Relaxed structures from a DFT study of these cases:
- methoxo(methyl)bis(methylcyclopentadienyl)hafnium adsorbed on a full inhibitor layer of 3-hexyne (bound by hexyne → C6H9* + ½ H2; 2.7 per nm²) on bare Cu(111)
- the reaction Hf(MeCp)2Me(OMe) → Hf(MeCp)2(OMe)* + Me* (Hf(MeCp)2Me(OMe) = methoxo(methyl)bis(methylcyclopentadienyl)hafnium) at a full inhibitor layer of 3-hexyne (bound by hexyne → C6H9* + ½ H2; 2.7 per nm²) on bare Cu(111)
- methoxo(methyl)bis(methylcyclopentadienyl)hafnium adsorbed on a full inhibitor layer of 3-hexyne (bound by hexyne → C6H9* + ½ H2; 2.7 per nm²), less one molecule per cell, on bare Cu(111)

They can include metastable forms and reference structures, such as a clean host or a free molecule. Learned potentials proposed many of the starting structures, and made any amorphous part.

A slab (C32Cu108H47HfO), relaxed in r2SCAN+rVV10 with the first 54 atoms held:
189
Lattice="13.0813 0 0 -6.5407 11.3288 0 0 0 27.5" pbc="T T F"
Cu 2.907 0 6
Cu 7.267 0 6
Cu 11.628 0 6
Cu 0.727 1.259 6
Cu 5.087 1.259 6
Cu 9.448 1.259 6
Cu -1.454 2.518 6
Cu 2.907 2.518 6
Cu 7.267 2.518 6
Cu 0.727 3.776 6
Cu 5.087 3.776 6
Cu 9.448 3.776 6
Cu -1.454 5.035 6
Cu 2.907 5.035 6
Cu 7.267 5.035 6
Cu -3.634 6.294 6
Cu 0.727 6.294 6
Cu 5.087 6.294 6
Cu -1.454 7.553 6
Cu 2.907 7.553 6
Cu 7.267 7.553 6
Cu -3.634 8.811 6
Cu 0.727 8.811 6
Cu 5.087 8.811 6
Cu -5.814 10.07 6
Cu -1.453 10.07 6
Cu 2.907 10.07 6
Cu 1.454 0 8.055
Cu 5.814 0 8.055
Cu 10.174 0 8.055
Cu -0.727 1.259 8.055
Cu 3.634 1.259 8.055
Cu 7.994 1.259 8.055
Cu 1.454 2.518 8.055
Cu 5.814 2.518 8.055
Cu 10.174 2.518 8.055
Cu -0.727 3.776 8.055
Cu 3.634 3.776 8.055
Cu 7.994 3.776 8.055
Cu -2.907 5.035 8.055
Cu 1.454 5.035 8.055
Cu 5.814 5.035 8.055
Cu -0.727 6.294 8.055
Cu 3.634 6.294 8.055
Cu 7.994 6.294 8.055
Cu -2.907 7.553 8.055
Cu 1.454 7.553 8.055
Cu 5.814 7.553 8.055
Cu -5.087 8.811 8.055
Cu -0.727 8.811 8.055
Cu 3.634 8.811 8.055
Cu -2.907 10.07 8.055
Cu 1.454 10.07 8.055
Cu 5.814 10.07 8.055
Cu 8.698 0.008 10.102
Cu 2.175 1.224 10.098
Cu 10.899 1.242 10.068
Cu 6.54 1.266 10.084
Cu -0.001 2.515 10.097
Cu 4.364 2.484 10.092
Cu 8.722 2.51 10.08
Cu -2.176 3.774 10.109
Cu 2.165 3.758 10.071
Cu 6.53 3.798 10.1
Cu -0.001 5.031 10.137
Cu 4.317 5.032 10.13
Cu 8.701 5.03 10.102
Cu -2.164 6.261 10.099
Cu 2.157 6.283 10.086
Cu 6.519 6.29 10.093
Cu 4.364 7.537 10.113
Cu 8.717 7.552 10.105
Cu -2.183 8.827 10.114
Cu 2.154 8.825 10.101
Cu 4.369 10.03 10.108
Cu -4.374 10.052 10.077
Cu -0.009 10.079 10.126
Cu -2.201 11.313 10.101
Cu 6.533 11.289 10.094
Cu 0.02 7.558 10.155
Cu 6.532 8.783 10.173
Cu 2.848 7.561 12.046
Cu 0.695 1.219 12.097
Cu 9.491 1.3 12.121
Cu 2.927 2.451 12.089
Cu 11.615 2.466 12.105
Cu 7.285 2.586 12.095
Cu 5.058 3.712 12.095
Cu 9.437 3.782 12.118
Cu -3.605 6.269 12.096
Cu -1.495 7.554 12.081
Cu 2.932 10.12 12.084
Cu 5.091 11.317 12.128
Cu 7.368 0.126 12.196
Cu 5.105 1.216 12.152
Cu 0.757 3.633 12.158
Cu -1.443 4.974 12.239
Cu 2.807 5.004 12.166
Cu 7.237 5.06 12.19
Cu 4.987 6.177 12.191
Cu 7.338 7.496 12.184
Cu -3.652 8.806 12.167
Cu -5.803 10.058 12.168
Cu -1.512 10.059 12.182
Cu -3.684 11.297 12.166
Cu 0.698 6.4 12.275
Cu 5.031 8.808 12.262
Cu 0.725 8.883 12.262
C 5.816 0.038 13.687
C 0.041 5.005 13.722
C 1.398 4.971 13.66
C 6.456 6.488 13.715
C 0.111 10.308 13.74
C 5.442 7.376 13.787
C -4.287 10.071 13.862
C -1.138 4.618 14.349
H 3.573 8.152 14.334
H -3.793 9.182 14.284
H -5.306 10.095 14.269
H -3.773 10.944 14.293
C 4.648 8.337 14.365
C 0.708 9.234 14.381
H -1.191 3.56 14.614
H -2.213 6.475 14.615
H 1.78 9.303 14.554
H 2.59 2.736 14.742
H 7.527 4.875 14.673
H 4.418 1.174 14.845
H 3.242 5.162 14.766
C 5.458 0.842 14.934
H 6.05 1.764 14.903
C 2.207 4.852 14.948
C 6.886 5.717 14.955
H -1.124 8.331 15.019
H 9.996 5.032 15.135
C -2.101 5.5 15.093
H 0.275 7.258 15.139
H 4.573 10.307 15.23
C -0.059 8.29 15.261
H 6.169 9.56 15.284
H 5.999 5.292 15.44
H 8.479 7.106 15.423
C 5.102 9.361 15.369
C 2.186 3.428 15.49
H 1.168 3.103 15.722
H 1.79 5.543 15.692
C 7.634 6.628 15.926
H -1.755 5.658 16.126
C 5.675 0.123 16.258
H 6.977 7.413 16.307
H 0.065 8.565 16.315
H -1.485 10.551 16.324
H 2.79 3.351 16.398
H 4.908 9.012 16.391
H 0.178 11.151 16.376
H -4.814 9.546 16.462
H 2.684 0.712 16.638
H 8.021 6.052 16.771
H 5.406 0.773 17.095
C -4.951 10.212 17.3
C 2.101 0.206 17.395
H -2.052 7.866 17.421
H 0.1 9.821 18.439
C -2.284 8.08 18.455
C -5.661 9.937 18.486
C 1.718 0.752 18.641
H 8.708 7.332 18.662
H 6.916 9.013 18.725
H 2.999 2.462 18.783
H 1.274 2.838 18.805
H 0.631 8.182 18.802
C 2.028 2.122 19.144
C -3.5 7.763 19.124
Hf -3.274 10.204 19.13
C 0.038 9.019 19.18
C -5.544 11.068 19.344
C -1.372 8.594 19.428
H 6.386 1.035 19.451
O 4.491 0.278 19.64
H 0.505 9.375 20.098
C 5.617 0.861 20.212
H 2.048 2.145 20.234
H -6.014 11.188 20.31
C -3.379 8.162 20.478
H 5.362 1.825 20.665
C -2.055 8.653 20.658
H 6.049 0.22 20.991
H -4.125 8.046 21.249
H -1.646 9.044 21.579

A slab (C32Cu108H47HfO), relaxed in r2SCAN+rVV10 with the first 54 atoms held:
189
Lattice="13.0813 0 0 -6.5407 11.3288 0 0 0 27.5" pbc="T T F"
Cu 2.907 0 6
Cu 7.267 0 6
Cu 11.628 0 6
Cu 0.727 1.259 6
Cu 5.087 1.259 6
Cu 9.448 1.259 6
Cu -1.454 2.518 6
Cu 2.907 2.518 6
Cu 7.267 2.518 6
Cu 0.727 3.776 6
Cu 5.087 3.776 6
Cu 9.448 3.776 6
Cu -1.454 5.035 6
Cu 2.907 5.035 6
Cu 7.267 5.035 6
Cu -3.634 6.294 6
Cu 0.727 6.294 6
Cu 5.087 6.294 6
Cu -1.454 7.553 6
Cu 2.907 7.553 6
Cu 7.267 7.553 6
Cu -3.634 8.811 6
Cu 0.727 8.811 6
Cu 5.087 8.811 6
Cu -5.814 10.07 6
Cu -1.453 10.07 6
Cu 2.907 10.07 6
Cu 1.454 0 8.055
Cu 5.814 0 8.055
Cu 10.174 0 8.055
Cu -0.727 1.259 8.055
Cu 3.634 1.259 8.055
Cu 7.994 1.259 8.055
Cu 1.454 2.518 8.055
Cu 5.814 2.518 8.055
Cu 10.174 2.518 8.055
Cu -0.727 3.776 8.055
Cu 3.634 3.776 8.055
Cu 7.994 3.776 8.055
Cu -2.907 5.035 8.055
Cu 1.454 5.035 8.055
Cu 5.814 5.035 8.055
Cu -0.727 6.294 8.055
Cu 3.634 6.294 8.055
Cu 7.994 6.294 8.055
Cu -2.907 7.553 8.055
Cu 1.454 7.553 8.055
Cu 5.814 7.553 8.055
Cu -5.087 8.811 8.055
Cu -0.727 8.811 8.055
Cu 3.634 8.811 8.055
Cu -2.907 10.07 8.055
Cu 1.454 10.07 8.055
Cu 5.814 10.07 8.055
Cu 8.697 0.011 10.09
Cu 2.178 1.227 10.106
Cu 10.902 1.245 10.064
Cu 6.533 1.262 10.089
Cu 0.005 2.517 10.101
Cu 4.362 2.491 10.1
Cu 8.717 2.508 10.081
Cu -2.174 3.771 10.108
Cu 2.174 3.765 10.079
Cu 6.524 3.782 10.085
Cu 0.002 5.028 10.135
Cu 8.711 5.027 10.084
Cu -2.162 6.259 10.094
Cu 2.16 6.285 10.093
Cu 6.523 6.284 10.093
Cu 4.369 7.532 10.117
Cu 0.015 7.555 10.147
Cu 8.709 7.551 10.109
Cu -2.192 8.823 10.111
Cu 2.153 8.819 10.097
Cu 4.367 10.035 10.099
Cu -4.377 10.052 10.085
Cu -0.016 10.078 10.118
Cu -2.205 11.317 10.103
Cu 6.539 11.293 10.094
Cu 4.33 5.048 10.161
Cu 6.526 8.785 10.17
Cu 11.635 0.003 12.114
Cu 0.702 1.223 12.109
Cu 9.499 1.304 12.114
Cu 2.932 2.453 12.101
Cu 11.627 2.472 12.107
Cu 7.278 2.563 12.107
Cu 5.069 3.723 12.115
Cu 9.449 3.772 12.119
Cu 7.276 4.994 12.114
Cu 9.466 6.258 12.085
Cu -1.507 7.548 12.075
Cu 2.856 7.566 12.051
Cu 2.915 10.136 12.066
Cu 7.375 0.125 12.193
Cu 5.097 1.211 12.177
Cu 0.776 3.645 12.167
Cu -1.442 4.976 12.233
Cu 2.839 5.021 12.187
Cu 5.075 6.204 12.249
Cu 7.305 7.469 12.172
Cu -3.673 8.794 12.175
Cu 4.992 8.826 12.233
Cu 0.706 8.873 12.237
Cu -1.543 10.051 12.167
Cu 7.259 10.052 12.175
Cu -3.697 11.289 12.183
Cu 0.701 6.406 12.266
C 0.034 5.016 13.717
C 1.391 5.006 13.662
C 0.157 10.293 13.672
C -0.76 11.307 13.656
C 6.453 6.851 13.858
C -4.335 9.996 13.878
C 5.345 7.555 13.987
H 3.312 7.912 14.246
C -1.147 4.62 14.338
C 4.305 8.369 14.312
H -3.842 9.111 14.312
H -5.366 9.995 14.262
H -3.838 10.873 14.319
C 0.667 9.213 14.374
H 7.554 5.146 14.543
H 1.739 9.174 14.532
H -1.194 3.562 14.601
H -2.217 6.479 14.637
H 4.562 1.304 14.845
H 6.882 2.249 14.804
H 3.235 5.176 14.77
H 2.496 2.791 14.929
H 3.598 10.313 14.906
C 5.433 0.654 14.978
C 2.186 4.93 14.961
C 7.078 6.037 14.971
H -1.235 8.501 15.038
H 5.343 10.139 14.984
H 9.982 5.027 15.117
C -2.112 5.492 15.092
H 0.073 7.325 15.232
C 4.402 9.617 15.155
C -0.179 8.387 15.293
H 7.912 6.637 15.366
C 6.602 1.471 15.522
C 2.087 3.551 15.603
H 7.479 0.838 15.681
H 5.354 4.961 15.689
H 1.8 5.693 15.65
H -1.391 11.203 15.701
H 1.047 3.289 15.81
H -1.771 5.62 16.13
C 6.12 5.634 16.083
H 7.204 8.692 16.099
H 1.007 0.032 16.181
H 4.335 9.373 16.223
H -0.036 8.704 16.333
H 6.341 1.953 16.467
H 2.645 3.525 16.542
H 5.614 6.504 16.509
H 6.648 5.109 16.884
H -2.087 7.803 17.026
C 7.095 9.318 16.972
C -5.841 10.735 17.009
H 3.918 1.666 17.261
H 8.771 6.62 17.943
C -2.505 7.926 18.014
H 1.018 1.901 18.079
H -0.633 10.092 18.093
C 4.022 1.303 18.288
C 6.686 8.9 18.259
C -6.121 11.188 18.311
O 3.469 0.032 18.415
H 5.088 1.288 18.542
C -3.662 7.269 18.514
Hf -4.088 9.736 18.46
H 6.485 7.883 18.558
C 0.464 1.275 18.78
H -0.546 1.685 18.866
H 3.518 2.01 18.957
C -0.689 9.512 19.016
C -1.935 8.691 19.075
H 0.2 8.877 19.065
C 6.663 10.042 19.11
H 0.937 1.359 19.761
C -3.847 7.665 19.852
H -0.648 10.212 19.851
H 6.36 10.059 20.147
C -2.79 8.551 20.197
H 8.424 7.366 20.499
H -2.641 9.015 21.162

A slab (C18Cu108H27), relaxed in r2SCAN+rVV10 with the first 54 atoms held:
153
Lattice="13.0813 0 0 -6.5407 11.3288 0 0 0 25" pbc="T T F"
Cu 2.907 0 6
Cu 7.267 0 6
Cu 11.628 0 6
Cu 0.727 1.259 6
Cu 5.087 1.259 6
Cu 9.448 1.259 6
Cu -1.454 2.518 6
Cu 2.907 2.518 6
Cu 7.267 2.518 6
Cu 0.727 3.776 6
Cu 5.087 3.776 6
Cu 9.448 3.776 6
Cu -1.454 5.035 6
Cu 2.907 5.035 6
Cu 7.267 5.035 6
Cu -3.634 6.294 6
Cu 0.727 6.294 6
Cu 5.087 6.294 6
Cu -1.454 7.553 6
Cu 2.907 7.553 6
Cu 7.267 7.553 6
Cu -3.634 8.811 6
Cu 0.727 8.811 6
Cu 5.087 8.811 6
Cu -5.814 10.07 6
Cu -1.453 10.07 6
Cu 2.907 10.07 6
Cu 1.454 0 8.056
Cu 5.814 0 8.056
Cu 10.174 0 8.056
Cu -0.727 1.259 8.056
Cu 3.634 1.259 8.056
Cu 7.994 1.259 8.056
Cu 1.454 2.518 8.056
Cu 5.814 2.518 8.056
Cu 10.174 2.518 8.056
Cu -0.727 3.776 8.056
Cu 3.634 3.776 8.056
Cu 7.994 3.776 8.056
Cu -2.907 5.035 8.056
Cu 1.454 5.035 8.056
Cu 5.814 5.035 8.056
Cu -0.727 6.294 8.056
Cu 3.634 6.294 8.056
Cu 7.994 6.294 8.056
Cu -2.907 7.553 8.056
Cu 1.454 7.553 8.056
Cu 5.814 7.553 8.056
Cu -5.087 8.811 8.056
Cu -0.727 8.811 8.056
Cu 3.634 8.811 8.056
Cu -2.907 10.07 8.056
Cu 1.454 10.07 8.056
Cu 5.814 10.07 8.056
Cu 8.7 0.004 10.099
Cu 2.172 1.239 10.085
Cu 10.899 1.241 10.07
Cu 6.536 1.262 10.091
Cu 0.002 2.514 10.108
Cu 4.363 2.481 10.103
Cu 8.717 2.507 10.085
Cu -2.175 3.771 10.105
Cu 2.165 3.757 10.08
Cu 6.528 3.797 10.098
Cu -0.001 5.027 10.136
Cu 4.314 5.033 10.136
Cu 8.697 5.024 10.107
Cu -2.167 6.26 10.101
Cu 2.156 6.286 10.089
Cu 6.513 6.296 10.102
Cu 4.363 7.538 10.125
Cu 8.71 7.537 10.086
Cu -2.171 8.826 10.097
Cu 2.154 8.821 10.102
Cu 6.533 8.777 10.134
Cu 4.375 10.03 10.109
Cu -4.368 10.055 10.078
Cu -0.013 10.078 10.138
Cu -2.187 11.316 10.093
Cu 6.526 11.303 10.079
Cu 0.016 7.555 10.156
Cu 0.716 1.196 12.123
Cu 9.499 1.299 12.119
Cu 2.92 2.449 12.103
Cu 11.62 2.461 12.104
Cu 7.275 2.582 12.096
Cu 5.043 3.713 12.104
Cu 9.431 3.778 12.114
Cu -3.617 6.273 12.098
Cu -1.503 7.565 12.084
Cu 2.861 7.562 12.065
Cu -3.649 8.801 12.108
Cu -5.801 10.068 12.106
Cu 2.946 10.106 12.085
Cu -3.683 11.311 12.126
Cu 5.096 11.313 12.131
Cu 7.383 0.127 12.193
Cu 5.105 1.204 12.186
Cu 0.745 3.627 12.178
Cu -1.46 4.977 12.228
Cu 2.789 5.003 12.175
Cu 7.219 5.074 12.188
Cu 4.956 6.183 12.225
Cu 7.362 7.55 12.196
Cu -1.576 10.059 12.218
Cu 0.692 6.407 12.263
Cu 5.076 8.8 12.253
Cu 0.718 8.879 12.251
C 0.003 5.019 13.72
C 1.358 4.998 13.663
C 6.531 6.339 13.665
C 5.663 7.384 13.715
C 0.23 10.303 13.702
C -0.723 11.283 13.668
C -1.19 4.704 14.353
C 5.171 8.493 14.381
C 0.758 9.243 14.412
H 1.839 9.18 14.511
H -1.296 3.656 14.639
H -2.151 6.63 14.576
H 4.101 8.53 14.579
H 2.742 2.853 14.734
H 7.677 4.86 14.736
H 4.608 1.329 14.81
H 3.156 5.329 14.795
H 7.071 9.393 14.838
H 6.951 2.216 14.858
C 5.455 0.658 14.97
C 2.155 4.923 14.96
C 6.966 5.661 14.961
H 9.958 5.252 15.098
C -2.11 5.655 15.065
H 5.272 4.338 15.166
H -1.127 8.548 15.161
C 6.046 9.387 15.216
H 5.678 10.414 15.212
H 0.188 7.375 15.32
C -0.062 8.436 15.373
C 2.253 3.493 15.476
C 6.629 1.435 15.556
H 7.506 6.41 15.555
H 7.484 0.779 15.735
H 1.262 3.074 15.668
H 1.669 5.558 15.71
H -1.417 11.218 15.68
C 5.798 5.094 15.757
H 5.086 5.878 16.022
H -1.771 5.804 16.099
H 6.066 9.035 16.256
H 2.833 3.454 16.401
H 0.12 8.769 16.403
H 6.349 1.911 16.498
H 6.151 4.623 16.677

A slab (C32Cu108H47HfO, net moment 0.9 μB), relaxed in r2SCAN+rVV10 with the first 54 atoms held:
189
Lattice="13.0813 0 0 -6.5407 11.3288 0 0 0 27.5" pbc="T T F"
Cu 2.907 0 6
Cu 7.267 0 6
Cu 11.628 0 6
Cu 0.727 1.259 6
Cu 5.087 1.259 6
Cu 9.448 1.259 6
Cu -1.454 2.518 6
Cu 2.907 2.518 6
Cu 7.267 2.518 6
Cu 0.727 3.776 6
Cu 5.087 3.776 6
Cu 9.448 3.776 6
Cu -1.454 5.035 6
Cu 2.907 5.035 6
Cu 7.267 5.035 6
Cu -3.634 6.294 6
Cu 0.727 6.294 6
Cu 5.087 6.294 6
Cu -1.454 7.553 6
Cu 2.907 7.553 6
Cu 7.267 7.553 6
Cu -3.634 8.811 6
Cu 0.727 8.811 6
Cu 5.087 8.811 6
Cu -5.814 10.07 6
Cu -1.453 10.07 6
Cu 2.907 10.07 6
Cu 1.454 0 8.055
Cu 5.814 0 8.055
Cu 10.174 0 8.055
Cu -0.727 1.259 8.055
Cu 3.634 1.259 8.055
Cu 7.994 1.259 8.055
Cu 1.454 2.518 8.055
Cu 5.814 2.518 8.055
Cu 10.174 2.518 8.055
Cu -0.727 3.776 8.055
Cu 3.634 3.776 8.055
Cu 7.994 3.776 8.055
Cu -2.907 5.035 8.055
Cu 1.454 5.035 8.055
Cu 5.814 5.035 8.055
Cu -0.727 6.294 8.055
Cu 3.634 6.294 8.055
Cu 7.994 6.294 8.055
Cu -2.907 7.553 8.055
Cu 1.454 7.553 8.055
Cu 5.814 7.553 8.055
Cu -5.087 8.811 8.055
Cu -0.727 8.811 8.055
Cu 3.634 8.811 8.055
Cu -2.907 10.07 8.055
Cu 1.454 10.07 8.055
Cu 5.814 10.07 8.055
Cu 8.697 0.009 10.092
Cu 2.178 1.227 10.103
Cu 10.901 1.245 10.064
Cu 6.534 1.261 10.089
Cu 0.004 2.518 10.099
Cu 4.363 2.49 10.099
Cu 8.718 2.508 10.081
Cu -2.174 3.772 10.107
Cu 2.174 3.765 10.078
Cu 6.525 3.782 10.086
Cu 0.002 5.029 10.135
Cu 8.711 5.027 10.085
Cu -2.162 6.26 10.095
Cu 2.16 6.286 10.094
Cu 6.522 6.284 10.093
Cu 4.368 7.533 10.117
Cu 0.015 7.555 10.15
Cu 8.71 7.55 10.107
Cu -2.192 8.823 10.112
Cu 2.153 8.82 10.098
Cu 4.367 10.034 10.101
Cu -4.376 10.051 10.084
Cu -0.016 10.077 10.119
Cu -2.205 11.316 10.103
Cu 6.537 11.292 10.093
Cu 4.329 5.048 10.16
Cu 6.526 8.784 10.17
Cu 11.633 0.002 12.115
Cu 0.7 1.225 12.102
Cu 9.498 1.303 12.114
Cu 2.931 2.454 12.098
Cu 11.625 2.472 12.105
Cu 7.277 2.563 12.106
Cu 5.068 3.722 12.112
Cu 9.448 3.772 12.118
Cu 7.274 4.998 12.119
Cu -3.613 6.258 12.085
Cu -1.505 7.548 12.078
Cu 2.857 7.566 12.052
Cu 2.916 10.133 12.07
Cu 7.373 0.125 12.193
Cu 5.096 1.21 12.176
Cu 0.773 3.645 12.164
Cu -1.441 4.976 12.234
Cu 2.837 5.021 12.186
Cu 5.069 6.203 12.248
Cu 7.308 7.468 12.169
Cu -3.673 8.794 12.175
Cu 4.996 8.825 12.238
Cu 0.708 8.874 12.242
Cu -1.543 10.05 12.17
Cu 7.261 10.052 12.173
Cu -3.697 11.291 12.18
Cu 0.703 6.403 12.27
C 0.035 5.004 13.72
C 1.392 4.999 13.664
C 0.155 10.296 13.678
C -0.762 11.308 13.659
C 6.461 6.817 13.845
C -4.364 10.014 13.863
C 5.359 7.534 13.973
C -1.148 4.615 14.339
H 3.338 7.937 14.259
C 4.343 8.367 14.324
H -3.866 9.133 14.298
H -5.391 10.011 14.26
H -3.868 10.891 14.307
C 0.674 9.223 14.382
H 7.546 5.105 14.539
H 1.747 9.194 14.537
H -1.201 3.555 14.596
H -2.199 6.482 14.652
H 4.553 1.304 14.844
H 6.864 2.272 14.793
H 3.235 5.174 14.771
H 2.523 2.774 14.882
C 5.43 0.662 14.978
C 2.19 4.91 14.96
C 7.08 6.004 14.963
H 5.434 10.093 15.026
H 3.692 10.314 14.968
H 9.984 5.034 15.119
C -2.106 5.49 15.098
H -1.223 8.505 15.067
H 0.092 7.333 15.246
C 4.482 9.593 15.193
C -0.163 8.394 15.308
H 7.921 6.598 15.352
C 6.592 1.493 15.515
C 2.113 3.517 15.575
H 7.475 0.869 15.676
H 5.343 4.955 15.692
H 1.796 5.653 15.665
H -1.386 11.214 15.706
H 1.078 3.237 15.788
H -1.765 5.604 16.137
C 6.12 5.62 16.079
H 7.364 8.647 16.162
H -0.01 8.713 16.346
H 4.422 9.327 16.255
H -5.377 11.313 16.287
H 6.327 1.975 16.458
H 2.682 3.476 16.507
H 5.63 6.5 16.503
H 6.644 5.093 16.88
C 7.219 9.264 17.036
H -2.004 7.736 17.137
C -5.718 10.678 17.094
H 3.932 1.596 17.35
H 8.854 6.546 18.046
C -2.417 7.844 18.127
H 1.096 1.834 18.194
H -0.545 10.007 18.221
C 6.769 8.832 18.305
C 4.09 1.236 18.373
C -6.044 11.118 18.39
O -2.968 11.286 18.533
H 5.168 1.248 18.575
C -3.574 7.185 18.623
H 6.561 7.812 18.59
Hf -4.001 9.664 18.594
C 0.528 1.2 18.876
H -0.483 1.61 18.948
H 3.607 1.94 19.061
C -0.594 9.413 19.137
C -1.843 8.595 19.194
H 0.294 8.776 19.171
C 6.706 9.965 19.162
H 0.983 1.274 19.867
C -3.753 7.565 19.965
H -0.545 10.104 19.979
H 6.378 9.97 20.191
C -2.691 8.441 20.317
H 8.518 7.263 20.612
H -2.54 8.898 21.285
